Relaxed point defects in VCd28Li3Se32 (R3)

Each is one defect in a periodic cell, named by the atoms that it adds and removes. Nearby atoms may have rearranged, and its site needn't be the most stable one. Unless it was free, the lattice is the bulk crystal's, which may come from another functional.

One interstitial Ag atom (AgCd28Li3Se32V, net moment 1 μB), relaxed in r2SCAN+rVV10 with the lattice free:
65
Lattice="-8.5683 4.9484 6.9821 -8.5899 -4.9575 -7.0021 0.0029 -9.9084 6.9939" pbc="T T T"
Se -8.58 -4.911 -4.622
Cd -8.623 -9.849 -3.447
Se -8.646 -2.384 -0.971
Se -8.689 -9.909 -0.851
Se -10.692 -6.134 -0.926
Se -6.393 -6.13 -0.883
Se -12.826 -2.274 -0.852
Se -4.212 -2.529 -0.82
Cd -6.551 -3.578 -0.103
Li -10.657 -11.187 -0.024
Cd -6.543 -11.064 0.013
Cd -12.842 -7.42 -0.007
Cd -8.559 -7.434 -0.033
Cd -14.82 -3.673 -0.001
Cd -10.778 -3.648 -0.024
Cd -4.245 -0.04 0.002
Li -3.903 -4.679 0.771
Se -10.723 -11.094 2.447
Se -2.146 -3.705 2.507
Se -12.856 0.049 2.459
Se -6.375 -11.104 2.636
Se -12.849 -7.416 2.645
Se -8.562 -7.389 2.608
Se -4.241 -7.318 2.606
Se -15.032 -3.677 2.619
Se -10.685 -3.653 2.62
Se -6.338 -3.701 2.564
Se -8.57 0.04 2.648
Se -4.257 0.08 2.624
Cd -8.619 -12.26 3.376
Cd -12.846 -4.914 3.444
Cd -2.16 -1.262 3.441
Cd -14.896 -1.186 3.45
Cd -12.753 -12.3 3.545
Cd -15.015 -8.652 3.498
Cd -10.678 -8.707 3.53
Cd -6.402 -8.602 3.484
Cd -8.527 -4.909 3.473
Cd -10.793 -1.155 3.51
Cd -6.395 -1.209 3.474
Cd -12.852 2.41 3.533
Cd -4.222 -4.863 3.733
Se -10.807 -8.701 6.14
Se -6.358 -8.628 6.125
Se -12.865 -5.052 6.088
Se -8.55 -4.887 6.113
Se -6.421 -1.185 6.118
Se -8.288 2.858 6.097
Se -15.168 -8.738 6.205
Se -1.926 -8.743 6.218
Se -10.753 -1.079 6.157
Se -4.127 -4.98 6.272
Ag -10.317 1.518 6.819
V -17.119 -9.834 6.95
Cd -12.823 -2.604 6.906
Li -12.89 -9.832 6.967
Cd -8.593 -9.796 6.975
Cd -10.648 -6.247 6.96
Cd -6.372 -6.107 6.968
Cd -8.621 -2.39 6.978
Se -10.741 -6.154 9.62
Se -6.363 -6.16 9.613
Se -8.547 -2.421 9.618
Cd -8.55 -7.351 10.393
Cd -10.679 -3.677 10.467
